Relaxed surfaces of Mg2NiO3 (C2/m)

Miller indices refer to the conventional cell with roughly a = 5.2 Å, b = 9.0 Å, c = 5.2 Å, beta = 109.5°. A slab's termination, or an adsorbate's site, needn't be the most stable one. Unless it was free, the lattice is the bulk crystal's, which may come from another functional.

A (131) slab with CO added as an adsorbate (CMg32Ni16O49), relaxed in r2SCAN+U with the first 24 atoms held:
98
Lattice="8.9105 0 0 2.9692 11.8506 0 0 0 20.6338" pbc="T T F"
O 2.964 0.018 5.889
O 5.938 0.008 5.916
O 8.911 0.011 5.892
Mg 4.454 1.484 5.932
Mg 7.43 1.468 5.94
O 2.969 2.968 5.917
O 5.942 2.962 5.907
O 8.903 2.966 5.908
Mg 7.423 4.459 5.948
O 2.968 5.933 5.916
O 5.941 5.937 5.89
O 8.904 5.943 5.889
Mg 4.458 7.393 5.939
Mg 10.393 7.41 5.932
O 2.971 8.886 5.907
O 5.933 8.891 5.908
O 8.908 8.892 5.916
Mg 4.453 10.385 5.948
Mg 1.479 1.504 5.955
Ni 4.452 4.446 5.959
Ni 1.486 4.453 5.961
Mg 7.418 7.428 5.954
Ni 7.426 10.378 5.961
Ni 10.392 10.371 5.96
Ni 2.968 0.017 8.007
Mg 5.938 0.018 8.018
Ni 8.909 0.017 8.015
O 1.482 1.512 8.024
O 4.46 1.501 8.013
O 7.418 1.502 8.015
Mg 2.978 2.965 8.006
Mg 5.933 2.981 8.017
Mg 8.904 2.976 8.006
O 1.489 4.45 8.028
O 7.424 4.446 8.022
O 4.447 4.451 8.028
Mg 2.967 5.943 8.017
Ni 5.938 5.942 8.009
Ni 8.908 5.942 8.006
O 4.446 7.428 8.014
O 7.423 7.438 8.022
O 10.4 7.427 8.013
Mg 2.962 8.908 8.017
Mg 5.933 8.902 8.006
Mg 8.919 8.892 8.005
O 4.452 10.372 8.025
O 7.429 10.375 8.028
O 10.387 10.377 8.03
O 0.004 0.015 10.132
O 2.961 0.015 10.118
O 5.938 0.004 10.108
Mg 1.48 1.498 10.118
Ni 4.453 1.502 10.124
Ni 7.424 1.5 10.125
O 2.963 2.994 10.101
O 5.937 2.998 10.106
O 8.915 2.993 10.102
Mg 1.473 4.477 10.125
Mg 4.457 4.467 10.124
Mg 7.429 4.461 10.113
O 2.968 5.93 10.108
O 5.944 5.941 10.117
O 8.901 5.941 10.117
Ni 4.453 7.425 10.12
Mg 7.424 7.425 10.112
Ni 10.392 7.425 10.124
O 2.967 8.922 10.108
O 5.944 8.917 10.103
O 8.902 8.918 10.102
Mg 4.456 10.39 10.118
Mg 7.413 10.401 10.125
Mg 10.4 10.396 10.13
Mg 2.973 0.036 12.193
Mg 5.942 0.017 12.173
O 1.492 1.519 12.213
O 4.457 1.5 12.242
O 7.412 1.514 12.237
Ni 2.966 2.991 12.168
Mg 5.938 2.985 12.18
Ni 8.91 2.999 12.17
O 1.481 4.477 12.215
O 4.458 4.477 12.222
O 7.419 4.484 12.224
Mg 2.972 5.937 12.177
Mg 5.932 5.975 12.191
Mg 8.909 5.958 12.198
O 4.449 7.428 12.241
O 7.422 7.435 12.215
O 10.397 7.422 12.242
Mg 2.968 8.901 12.174
Ni 5.942 8.92 12.171
Ni 8.903 8.913 12.169
O 4.457 10.397 12.231
O 7.422 10.403 12.215
O 10.39 10.391 12.228
Mg 8.902 0.062 12.25
C 3.04 11.524 14.617
O 3.122 11.095 15.656

A (131) slab with CO added as an adsorbate (CMg32Ni16O49), relaxed in r2SCAN+U with the first 24 atoms held:
98
Lattice="8.9105 0 0 2.9692 11.8506 0 0 0 20.6338" pbc="T T F"
O 2.964 0.018 5.889
O 5.938 0.008 5.916
O 8.911 0.011 5.892
Mg 4.454 1.484 5.932
Mg 7.43 1.468 5.94
O 2.969 2.968 5.917
O 5.942 2.962 5.907
O 8.903 2.966 5.908
Mg 7.423 4.459 5.948
O 2.968 5.933 5.916
O 5.941 5.937 5.89
O 8.904 5.943 5.889
Mg 4.458 7.393 5.939
Mg 10.393 7.41 5.932
O 2.971 8.886 5.907
O 5.933 8.891 5.908
O 8.908 8.892 5.916
Mg 4.453 10.385 5.948
Mg 1.479 1.504 5.955
Ni 4.452 4.446 5.959
Ni 1.486 4.453 5.961
Mg 7.418 7.428 5.954
Ni 7.426 10.378 5.961
Ni 10.392 10.371 5.96
Ni 2.969 0.017 8.006
Mg 5.937 0.018 8.017
Ni 8.909 0.017 8.01
O 1.483 1.513 8.022
O 4.46 1.502 8.012
O 7.417 1.502 8.013
Mg 2.979 2.967 8.006
Mg 5.932 2.982 8.017
Mg 8.905 2.977 8.006
O 7.423 4.446 8.022
O 1.49 4.451 8.029
O 4.446 4.452 8.03
Mg 2.967 5.943 8.022
Ni 5.938 5.942 8.01
Ni 8.909 5.942 8.007
O 4.446 7.427 8.016
O 7.423 7.438 8.023
O 10.4 7.426 8.015
Mg 2.962 8.906 8.017
Mg 5.933 8.901 8.005
Mg 8.919 8.89 8.005
O 4.453 10.371 8.023
O 7.429 10.375 8.028
O 10.386 10.376 8.028
O 0.004 0.015 10.117
O 2.962 0.015 10.117
O 5.938 0.005 10.107
Mg 1.484 1.5 10.113
Ni 4.453 1.501 10.124
Ni 7.423 1.5 10.12
O 2.962 2.992 10.103
O 5.938 2.996 10.106
O 8.914 2.991 10.1
Mg 1.475 4.479 10.13
Mg 4.454 4.468 10.131
Mg 7.429 4.46 10.112
O 2.968 5.932 10.125
O 5.944 5.941 10.117
O 8.901 5.941 10.118
Ni 4.45 7.423 10.126
Mg 7.424 7.426 10.112
Ni 10.395 7.424 10.129
O 2.967 8.923 10.108
O 5.944 8.917 10.102
O 8.901 8.919 10.102
Mg 4.459 10.387 10.112
Mg 7.412 10.402 10.125
Mg 10.396 10.392 10.124
Mg 2.968 0.033 12.198
Mg 5.943 0.015 12.176
Mg 8.903 0.051 12.191
O 1.483 1.508 12.215
O 4.457 1.497 12.242
O 7.419 1.505 12.24
Ni 2.965 2.986 12.169
Mg 5.94 2.982 12.18
Ni 8.909 2.995 12.168
O 1.473 4.466 12.212
O 4.467 4.467 12.22
O 7.419 4.482 12.222
Mg 2.971 5.924 12.239
Mg 5.935 5.972 12.186
Mg 8.906 5.956 12.194
O 4.457 7.44 12.247
O 7.422 7.434 12.216
O 10.388 7.435 12.246
Mg 2.968 8.914 12.173
Ni 5.941 8.923 12.171
Ni 8.903 8.917 12.169
O 4.447 10.408 12.223
O 7.422 10.401 12.214
O 10.398 10.403 12.222
C 3.01 6.343 14.609
O 3.057 6.815 15.631

A (131) slab with CO added as an adsorbate (CMg32Ni16O49), relaxed in r2SCAN+U with the first 24 atoms held:
98
Lattice="8.9105 0 0 2.9692 11.8506 0 0 0 20.6338" pbc="T T F"
O 2.964 0.018 5.889
O 5.938 0.008 5.916
O 8.911 0.011 5.892
Mg 4.454 1.484 5.932
Mg 7.43 1.468 5.94
O 2.969 2.968 5.917
O 5.942 2.962 5.907
O 8.903 2.966 5.908
Mg 7.423 4.459 5.948
O 2.968 5.933 5.916
O 5.941 5.937 5.89
O 8.904 5.943 5.889
Mg 4.458 7.393 5.939
Mg 10.393 7.41 5.932
O 2.971 8.886 5.907
O 5.933 8.891 5.908
O 8.908 8.892 5.916
Mg 4.453 10.385 5.948
Mg 1.479 1.504 5.955
Ni 4.452 4.446 5.959
Ni 1.486 4.453 5.961
Mg 7.418 7.428 5.954
Ni 7.426 10.378 5.961
Ni 10.392 10.371 5.96
Ni 2.968 0.018 8.006
Mg 5.939 0.019 8.018
Ni 8.909 0.018 8.011
O 1.481 1.515 8.027
O 4.46 1.502 8.012
O 7.419 1.504 8.017
Mg 2.978 2.966 8.006
Mg 5.933 2.982 8.018
Mg 8.904 2.976 8.016
O 1.487 4.448 8.032
O 7.425 4.444 8.027
O 4.446 4.451 8.028
Mg 2.966 5.942 8.017
Ni 5.939 5.941 8.01
Ni 8.908 5.941 8.007
O 4.447 7.428 8.012
O 7.423 7.438 8.021
O 10.399 7.427 8.012
Mg 2.962 8.907 8.015
Mg 5.934 8.902 8.003
Mg 8.918 8.891 8.003
O 4.453 10.371 8.021
O 7.429 10.375 8.026
O 10.386 10.377 8.027
O 0.004 0.014 10.116
O 2.962 0.014 10.115
O 5.938 0.004 10.106
Mg 1.48 1.505 10.122
Ni 4.453 1.499 10.122
Ni 7.426 1.504 10.13
O 2.963 2.993 10.103
O 5.936 2.998 10.107
O 8.915 2.992 10.143
Mg 1.468 4.473 10.135
Mg 4.457 4.469 10.122
Mg 7.434 4.457 10.124
O 2.969 5.932 10.105
O 5.944 5.942 10.115
O 8.901 5.943 10.117
Ni 4.452 7.427 10.117
Mg 7.423 7.426 10.109
Ni 10.394 7.427 10.121
O 2.968 8.923 10.105
O 5.944 8.917 10.1
O 8.901 8.919 10.1
Mg 4.459 10.386 10.11
Mg 7.413 10.402 10.121
Mg 10.396 10.391 10.122
Mg 2.972 0.027 12.194
Mg 5.94 0.011 12.173
Mg 8.904 0.041 12.179
O 1.502 1.489 12.215
O 4.456 1.5 12.241
O 7.404 1.489 12.239
Ni 2.972 2.99 12.163
Mg 5.932 2.984 12.171
O 1.501 4.498 12.214
O 4.457 4.476 12.22
O 7.401 4.503 12.225
Mg 2.976 5.946 12.172
Mg 5.93 5.98 12.188
Mg 8.909 5.971 12.187
O 4.449 7.432 12.24
O 7.423 7.442 12.212
O 10.397 7.431 12.24
Mg 2.969 8.908 12.179
Ni 5.939 8.922 12.168
Ni 8.906 8.918 12.167
O 4.448 10.402 12.221
O 7.422 10.401 12.213
O 10.399 10.4 12.22
Ni 8.913 2.997 12.296
C 8.939 3 14.298
O 8.956 3.003 15.427

A (131) slab with CO added as an adsorbate (CMg32Ni16O49, net moment 2 μB), relaxed in r2SCAN+U with the first 24 atoms held:
98
Lattice="8.9105 0 0 2.9692 11.8506 0 0 0 20.6338" pbc="T T F"
O 2.964 0.018 5.889
O 5.938 0.008 5.916
O 8.911 0.011 5.892
Mg 4.454 1.484 5.932
Mg 7.43 1.468 5.94
O 2.969 2.968 5.917
O 5.942 2.962 5.907
O 8.903 2.966 5.908
Mg 7.423 4.459 5.948
O 2.968 5.933 5.916
O 5.941 5.937 5.89
O 8.904 5.943 5.889
Mg 4.458 7.393 5.939
Mg 10.393 7.41 5.932
O 2.971 8.886 5.907
O 5.933 8.891 5.908
O 8.908 8.892 5.916
Mg 4.453 10.385 5.948
Mg 1.479 1.504 5.955
Ni 4.452 4.446 5.959
Ni 1.486 4.453 5.961
Mg 7.418 7.428 5.954
Ni 7.426 10.378 5.961
Ni 10.392 10.371 5.96
Ni 2.968 0.019 8.007
Mg 5.936 0.019 8.018
Ni 8.91 0.018 8.011
O 1.484 1.515 8.027
O 4.458 1.504 8.017
O 7.417 1.503 8.013
Mg 2.979 2.966 8.014
Mg 5.931 2.982 8.018
Mg 8.905 2.977 8.006
O 1.49 4.448 8.032
O 4.445 4.45 8.033
O 7.424 4.446 8.022
Mg 2.967 5.942 8.019
Ni 5.937 5.941 8.01
Ni 8.909 5.942 8.007
O 4.446 7.428 8.013
O 7.423 7.438 8.022
O 10.4 7.427 8.012
Mg 2.962 8.907 8.016
Mg 5.934 8.902 8.003
Mg 8.918 8.891 8.004
O 4.453 10.371 8.022
O 7.429 10.376 8.028
O 10.386 10.377 8.028
O 0.003 0.015 10.116
O 2.961 0.013 10.119
O 5.939 0.004 10.108
Mg 1.491 1.507 10.124
Ni 4.448 1.506 10.134
Ni 7.423 1.499 10.119
O 2.962 2.993 10.14
O 5.939 2.997 10.109
O 8.913 2.992 10.104
Mg 1.479 4.47 10.136
Mg 4.45 4.459 10.136
Mg 7.429 4.464 10.111
O 2.968 5.932 10.109
O 5.944 5.942 10.117
O 8.901 5.942 10.117
Ni 4.453 7.426 10.119
Mg 7.423 7.426 10.11
Ni 10.392 7.426 10.122
O 2.967 8.922 10.107
O 5.944 8.917 10.101
O 8.901 8.919 10.101
Mg 4.457 10.387 10.111
Mg 7.413 10.402 10.123
Mg 10.397 10.391 10.123
Mg 2.967 0.026 12.188
Mg 5.947 0.009 12.175
Mg 8.898 0.044 12.189
O 1.465 1.491 12.214
O 4.471 1.484 12.24
O 7.42 1.505 12.242
Mg 5.946 2.984 12.172
Ni 8.904 2.998 12.165
O 1.465 4.496 12.216
O 4.476 4.494 12.225
O 7.421 4.482 12.223
Mg 2.972 5.95 12.167
Mg 5.936 5.982 12.19
Mg 8.904 5.967 12.196
O 4.449 7.435 12.24
O 7.422 7.438 12.215
O 10.396 7.43 12.242
Mg 2.969 8.91 12.181
Ni 5.939 8.923 12.169
Ni 8.905 8.916 12.168
O 4.448 10.404 12.223
O 7.422 10.398 12.214
O 10.398 10.401 12.223
Ni 2.963 2.989 12.318
C 2.97 3.024 14.282
O 2.998 3.081 15.41

A (131) slab with CO added as an adsorbate (CMg32Ni16O49), relaxed in r2SCAN+U with the first 24 atoms held:
98
Lattice="8.9105 0 0 2.9692 11.8506 0 0 0 20.6338" pbc="T T F"
O 2.964 0.018 5.889
O 5.938 0.008 5.916
O 8.911 0.011 5.892
Mg 4.454 1.484 5.932
Mg 7.43 1.468 5.94
O 2.969 2.968 5.917
O 5.942 2.962 5.907
O 8.903 2.966 5.908
Mg 7.423 4.459 5.948
O 2.968 5.933 5.916
O 5.941 5.937 5.89
O 8.904 5.943 5.889
Mg 4.458 7.393 5.939
Mg 10.393 7.41 5.932
O 2.971 8.886 5.907
O 5.933 8.891 5.908
O 8.908 8.892 5.916
Mg 4.453 10.385 5.948
Mg 1.479 1.504 5.955
Ni 4.452 4.446 5.959
Ni 1.486 4.453 5.961
Mg 7.418 7.428 5.954
Ni 7.426 10.378 5.961
Ni 10.392 10.371 5.96
Ni 2.968 0.018 8.006
Mg 5.939 0.019 8.017
Ni 8.909 0.018 8.01
O 1.481 1.515 8.027
O 4.46 1.502 8.012
O 7.419 1.504 8.017
Mg 2.977 2.966 8.006
Mg 5.934 2.982 8.018
Mg 8.903 2.976 8.014
O 1.487 4.448 8.032
O 7.425 4.445 8.027
O 4.446 4.451 8.028
Mg 2.965 5.942 8.018
Ni 5.939 5.941 8.01
Ni 8.908 5.941 8.006
O 4.447 7.428 8.013
O 7.423 7.438 8.021
O 10.4 7.427 8.012
Mg 2.962 8.907 8.015
Mg 5.934 8.902 8.003
Mg 8.918 8.891 8.003
O 4.453 10.371 8.022
O 7.429 10.375 8.026
O 10.387 10.376 8.027
O 0.006 0.013 10.116
O 2.962 0.015 10.116
O 5.938 0.003 10.105
Mg 1.479 1.505 10.122
Ni 4.454 1.499 10.121
Ni 7.426 1.504 10.129
O 2.963 2.993 10.103
O 5.936 2.998 10.107
O 8.914 2.992 10.141
Mg 1.468 4.472 10.135
Mg 4.458 4.469 10.121
Mg 7.433 4.457 10.122
O 2.968 5.931 10.107
O 5.943 5.943 10.114
O 8.902 5.943 10.117
Ni 4.452 7.427 10.117
Mg 7.423 7.426 10.109
Ni 10.394 7.427 10.121
O 2.968 8.922 10.105
O 5.944 8.918 10.1
O 8.902 8.918 10.1
Mg 4.46 10.387 10.11
Mg 7.413 10.402 10.121
Mg 10.396 10.391 10.121
Mg 2.974 0.026 12.195
Mg 5.942 0.012 12.172
Mg 8.902 0.04 12.179
O 1.502 1.491 12.219
O 4.457 1.5 12.241
O 7.407 1.49 12.234
Ni 2.978 2.99 12.161
Mg 5.936 2.984 12.173
O 1.501 4.496 12.219
O 4.458 4.476 12.22
O 7.403 4.502 12.221
Mg 2.978 5.948 12.174
Mg 5.931 5.979 12.187
Mg 8.907 5.971 12.186
O 4.45 7.432 12.241
O 7.422 7.442 12.212
O 10.397 7.43 12.241
Mg 2.969 8.908 12.179
Ni 5.94 8.922 12.168
Ni 8.906 8.918 12.167
O 4.448 10.402 12.222
O 7.423 10.401 12.213
O 10.398 10.399 12.22
Ni 8.906 2.996 12.293
C 9.159 3.018 14.286
O 9.536 3.055 15.35

A (131) slab with CO added as an adsorbate (CMg32Ni16O49), relaxed in r2SCAN+U with the first 24 atoms held:
98
Lattice="8.9105 0 0 2.9692 11.8506 0 0 0 20.6338" pbc="T T F"
O 2.964 0.018 5.889
O 5.938 0.008 5.916
O 8.911 0.011 5.892
Mg 4.454 1.484 5.932
Mg 7.43 1.468 5.94
O 2.969 2.968 5.917
O 5.942 2.962 5.907
O 8.903 2.966 5.908
Mg 7.423 4.459 5.948
O 2.968 5.933 5.916
O 5.941 5.937 5.89
O 8.904 5.943 5.889
Mg 4.458 7.393 5.939
Mg 10.393 7.41 5.932
O 2.971 8.886 5.907
O 5.933 8.891 5.908
O 8.908 8.892 5.916
Mg 4.453 10.385 5.948
Mg 1.479 1.504 5.955
Ni 4.452 4.446 5.959
Ni 1.486 4.453 5.961
Mg 7.418 7.428 5.954
Ni 7.426 10.378 5.961
Ni 10.392 10.371 5.96
Ni 2.969 0.018 8.006
Mg 5.937 0.019 8.018
Ni 8.91 0.018 8.01
O 1.485 1.514 8.027
O 4.458 1.504 8.017
O 7.417 1.503 8.013
Mg 2.979 2.965 8.015
Mg 5.931 2.982 8.018
Mg 8.905 2.976 8.006
O 1.491 4.448 8.031
O 4.445 4.449 8.032
O 7.423 4.446 8.022
Mg 2.967 5.942 8.018
Ni 5.937 5.941 8.01
Ni 8.909 5.942 8.006
O 4.447 7.427 8.013
O 7.423 7.438 8.021
O 10.4 7.427 8.012
Mg 2.962 8.907 8.015
Mg 5.934 8.902 8.003
Mg 8.918 8.891 8.003
O 4.453 10.371 8.021
O 7.429 10.375 8.027
O 10.386 10.376 8.027
O 0.003 0.014 10.114
O 2.962 0.014 10.117
O 5.939 0.004 10.106
Mg 1.488 1.505 10.122
Ni 4.45 1.504 10.134
Ni 7.423 1.499 10.118
O 2.962 2.993 10.143
O 5.939 2.997 10.107
O 8.913 2.992 10.102
Mg 1.477 4.473 10.134
Mg 4.452 4.461 10.134
Mg 7.429 4.464 10.11
O 2.968 5.932 10.107
O 5.944 5.942 10.115
O 8.901 5.943 10.114
Ni 4.453 7.427 10.117
Mg 7.424 7.426 10.109
Ni 10.392 7.427 10.121
O 2.967 8.922 10.105
O 5.944 8.917 10.1
O 8.902 8.919 10.1
Mg 4.457 10.386 10.109
Mg 7.413 10.402 10.122
Mg 10.397 10.391 10.121
Mg 2.968 0.023 12.186
Mg 5.946 0.01 12.174
Mg 8.9 0.045 12.187
O 1.464 1.49 12.213
O 4.473 1.482 12.243
O 7.421 1.506 12.239
Mg 5.948 2.984 12.17
Ni 8.904 2.997 12.164
O 1.464 4.499 12.213
O 4.476 4.497 12.225
O 7.421 4.482 12.221
Mg 2.972 5.952 12.165
Mg 5.936 5.981 12.188
Mg 8.906 5.965 12.194
O 4.449 7.436 12.239
O 7.423 7.437 12.214
O 10.397 7.432 12.24
Mg 2.969 8.911 12.179
Ni 5.939 8.921 12.168
Ni 8.905 8.916 12.167
O 4.448 10.403 12.221
O 7.422 10.397 12.212
O 10.398 10.402 12.221
Ni 2.959 2.99 12.294
C 3.006 3 14.297
O 3.109 3.01 15.421

A (131) slab with H2O added as an adsorbate (H2Mg32Ni16O49), relaxed in r2SCAN+U with the first 24 atoms held:
99
Lattice="8.9105 0 0 2.9692 11.8506 0 0 0 20.6338" pbc="T T F"
O 2.964 0.018 5.889
O 5.938 0.008 5.916
O 8.911 0.011 5.892
Mg 4.454 1.484 5.932
Mg 7.43 1.468 5.94
O 2.969 2.968 5.917
O 5.942 2.962 5.907
O 8.903 2.966 5.908
Mg 7.423 4.459 5.948
O 2.968 5.933 5.916
O 5.941 5.937 5.89
O 8.904 5.943 5.889
Mg 4.458 7.393 5.939
Mg 10.393 7.41 5.932
O 2.971 8.886 5.907
O 5.933 8.891 5.908
O 8.908 8.892 5.916
Mg 4.453 10.385 5.948
Mg 1.479 1.504 5.955
Ni 4.452 4.446 5.959
Ni 1.486 4.453 5.961
Mg 7.418 7.428 5.954
Ni 7.426 10.378 5.961
Ni 10.392 10.371 5.96
Ni 2.967 0.016 8.006
Mg 5.939 0.018 8.018
Ni 8.91 0.016 8.016
O 1.481 1.511 8.025
O 4.459 1.501 8.012
O 7.418 1.501 8.016
Mg 2.977 2.964 8.006
Mg 5.933 2.981 8.017
Mg 8.904 2.975 8.007
O 1.488 4.449 8.027
O 7.423 4.446 8.022
O 4.446 4.451 8.027
Mg 2.967 5.943 8.016
Ni 5.938 5.942 8.008
Ni 8.908 5.942 8.005
O 4.446 7.428 8.014
O 7.422 7.438 8.022
O 10.401 7.428 8.013
Mg 2.963 8.908 8.019
Mg 5.932 8.903 8.008
Mg 8.919 8.892 8.005
O 4.452 10.372 8.026
O 7.428 10.375 8.027
O 10.388 10.378 8.032
O 0.008 0.014 10.143
O 2.958 0.011 10.118
O 5.934 0.007 10.105
Mg 1.474 1.495 10.122
Ni 4.454 1.503 10.12
Ni 7.424 1.497 10.127
O 2.962 2.993 10.1
O 5.936 2.999 10.104
O 8.913 2.994 10.104
Mg 1.472 4.476 10.123
Mg 4.456 4.466 10.122
Mg 7.427 4.461 10.111
O 2.967 5.929 10.106
O 5.944 5.941 10.116
O 8.901 5.94 10.115
Ni 4.453 7.424 10.12
Mg 7.425 7.423 10.109
Ni 10.392 7.425 10.122
O 2.973 8.923 10.113
O 5.942 8.918 10.107
O 8.9 8.916 10.099
Mg 4.452 10.391 10.125
Mg 7.416 10.399 10.122
Mg 10.403 10.4 10.133
Mg 2.989 0.047 12.171
Mg 5.942 0.012 12.173
O 1.497 1.522 12.213
O 4.459 1.502 12.24
O 7.402 1.523 12.239
Ni 2.965 2.993 12.165
Mg 5.935 2.986 12.179
Ni 8.907 3.003 12.169
O 1.48 4.477 12.214
O 4.457 4.476 12.222
O 7.417 4.485 12.223
Mg 2.972 5.936 12.174
Mg 5.931 5.972 12.189
Mg 8.907 5.958 12.195
O 4.447 7.424 12.242
O 7.424 7.432 12.214
O 10.394 7.417 12.239
Mg 2.953 8.892 12.177
Ni 5.953 8.906 12.173
Ni 8.907 8.916 12.167
O 7.423 10.403 12.213
O 10.386 10.39 12.204
Mg 8.863 0.084 12.305
O 4.48 10.379 12.275
H 4.016 10.89 13.925
O 3.345 11.45 14.398
H 0.865 0.265 14.893

A (131) slab with H2O added as an adsorbate (H2Mg32Ni16O49), relaxed in r2SCAN+U with the first 24 atoms held:
99
Lattice="8.9105 0 0 2.9692 11.8506 0 0 0 20.6338" pbc="T T F"
O 2.964 0.018 5.889
O 5.938 0.008 5.916
O 8.911 0.011 5.892
Mg 4.454 1.484 5.932
Mg 7.43 1.468 5.94
O 2.969 2.968 5.917
O 5.942 2.962 5.907
O 8.903 2.966 5.908
Mg 7.423 4.459 5.948
O 2.968 5.933 5.916
O 5.941 5.937 5.89
O 8.904 5.943 5.889
Mg 4.458 7.393 5.939
Mg 10.393 7.41 5.932
O 2.971 8.886 5.907
O 5.933 8.891 5.908
O 8.908 8.892 5.916
Mg 4.453 10.385 5.948
Mg 1.479 1.504 5.955
Ni 4.452 4.446 5.959
Ni 1.486 4.453 5.961
Mg 7.418 7.428 5.954
Ni 7.426 10.378 5.961
Ni 10.392 10.371 5.96
Ni 2.968 0.017 8.013
Mg 5.936 0.018 8.018
Ni 8.91 0.016 8.011
O 1.484 1.511 8.025
O 4.459 1.501 8.014
O 7.418 1.501 8.013
Mg 2.979 2.965 8.006
Mg 5.932 2.981 8.017
Mg 8.905 2.975 8.006
O 1.489 4.45 8.027
O 7.424 4.447 8.021
O 4.447 4.452 8.027
Mg 2.967 5.943 8.016
Ni 5.938 5.942 8.008
Ni 8.908 5.942 8.004
O 4.447 7.428 8.014
O 7.422 7.439 8.022
O 10.4 7.428 8.012
Mg 2.963 8.908 8.018
Mg 5.933 8.904 8.006
Mg 8.917 8.892 8.005
O 4.454 10.372 8.027
O 7.427 10.376 8.031
O 10.386 10.376 8.029
O 0.006 0.01 10.12
O 2.96 0.013 10.145
O 5.94 0.004 10.107
Mg 1.491 1.497 10.119
Ni 4.451 1.5 10.129
Ni 7.423 1.503 10.118
O 2.964 2.996 10.101
O 5.94 2.999 10.104
O 8.913 2.994 10.097
Mg 1.472 4.476 10.123
Mg 4.458 4.465 10.123
Mg 7.429 4.461 10.11
O 2.968 5.931 10.106
O 5.944 5.942 10.115
O 8.901 5.941 10.116
Ni 4.451 7.424 10.118
Mg 7.426 7.423 10.108
Ni 10.392 7.424 10.121
O 2.968 8.922 10.109
O 5.941 8.918 10.106
O 8.901 8.916 10.101
Mg 4.463 10.393 10.126
Mg 7.407 10.41 10.136
Mg 10.396 10.391 10.123
Mg 5.947 0.018 12.169
Mg 8.892 0.065 12.184
O 1.47 1.524 12.196
O 4.474 1.514 12.237
O 7.418 1.507 12.236
Ni 2.963 2.994 12.168
Mg 5.942 2.986 12.18
Ni 8.912 2.998 12.167
O 1.483 4.479 12.211
O 4.458 4.478 12.22
O 7.419 4.483 12.222
Mg 2.973 5.935 12.175
Mg 5.932 5.968 12.188
Mg 8.909 5.954 12.196
O 4.451 7.427 12.242
O 7.421 7.432 12.214
O 10.395 7.421 12.242
Mg 2.952 8.895 12.177
Ni 5.949 8.902 12.158
Ni 8.907 8.914 12.165
O 7.434 10.385 12.218
O 10.396 10.403 12.222
Mg 2.993 0.085 12.303
O 4.419 10.377 12.266
H 4.998 10.778 13.918
O 5.564 11.436 14.395
H 6.294 10.935 14.771

A (131) slab with H2O added as an adsorbate (H2Mg32Ni16O49), relaxed in r2SCAN+U with the first 24 atoms held:
99
Lattice="8.9105 0 0 2.9692 11.8506 0 0 0 20.6338" pbc="T T F"
O 2.964 0.018 5.889
O 5.938 0.008 5.916
O 8.911 0.011 5.892
Mg 4.454 1.484 5.932
Mg 7.43 1.468 5.94
O 2.969 2.968 5.917
O 5.942 2.962 5.907
O 8.903 2.966 5.908
Mg 7.423 4.459 5.948
O 2.968 5.933 5.916
O 5.941 5.937 5.89
O 8.904 5.943 5.889
Mg 4.458 7.393 5.939
Mg 10.393 7.41 5.932
O 2.971 8.886 5.907
O 5.933 8.891 5.908
O 8.908 8.892 5.916
Mg 4.453 10.385 5.948
Mg 1.479 1.504 5.955
Ni 4.452 4.446 5.959
Ni 1.486 4.453 5.961
Mg 7.418 7.428 5.954
Ni 7.426 10.378 5.961
Ni 10.392 10.371 5.96
Ni 2.97 0.016 8.007
Mg 5.937 0.018 8.025
Ni 8.908 0.016 8.011
O 1.483 1.512 8.022
O 4.461 1.5 8.013
O 7.416 1.501 8.016
Mg 2.98 2.965 8.005
Mg 5.933 2.981 8.017
Mg 8.903 2.976 8.005
O 7.424 4.447 8.021
O 1.489 4.451 8.026
O 4.447 4.452 8.027
Mg 2.967 5.943 8.016
Ni 5.939 5.942 8.008
Ni 8.908 5.942 8.005
O 4.447 7.428 8.013
O 7.423 7.439 8.022
O 10.399 7.428 8.013
Mg 2.961 8.908 8.017
Mg 5.935 8.903 8.006
Mg 8.918 8.893 8.005
O 4.453 10.371 8.023
O 7.43 10.376 8.032
O 10.384 10.377 8.032
O 0.006 0.014 10.116
O 2.962 0.011 10.12
O 5.937 0.002 10.137
Mg 1.484 1.503 10.109
Ni 4.457 1.499 10.129
Ni 7.42 1.499 10.126
O 2.96 2.996 10.097
O 5.94 3.001 10.106
O 8.916 2.993 10.099
Mg 1.473 4.476 10.123
Mg 4.457 4.465 10.123
Mg 7.429 4.46 10.112
O 2.968 5.931 10.106
O 5.944 5.942 10.116
O 8.902 5.942 10.117
Ni 4.452 7.424 10.117
Mg 7.422 7.423 10.11
Ni 10.394 7.424 10.12
O 2.967 8.92 10.105
O 5.946 8.917 10.104
O 8.899 8.919 10.106
Mg 4.458 10.385 10.111
Mg 7.418 10.408 10.141
Mg 10.392 10.399 10.135
Mg 2.957 0.05 12.189
Mg 8.909 0.051 12.183
O 1.481 1.511 12.21
O 4.444 1.512 12.217
O 7.435 1.518 12.236
Ni 2.966 2.992 12.165
Mg 5.936 2.987 12.182
Ni 8.911 2.998 12.169
O 1.483 4.477 12.213
O 4.459 4.481 12.22
O 7.418 4.484 12.222
Mg 2.973 5.936 12.175
Mg 5.933 5.971 12.189
Mg 8.909 5.95 12.196
O 4.448 7.428 12.241
O 7.426 7.431 12.217
O 10.397 7.421 12.242
Mg 2.972 8.906 12.174
Ni 5.926 8.909 12.17
Ni 8.915 8.894 12.157
O 4.447 10.408 12.224
O 10.411 10.385 12.227
Mg 5.968 0.053 12.279
O 7.395 10.372 12.253
H 7.968 10.78 13.943
O 8.54 11.449 14.39
H 9.27 10.952 14.772
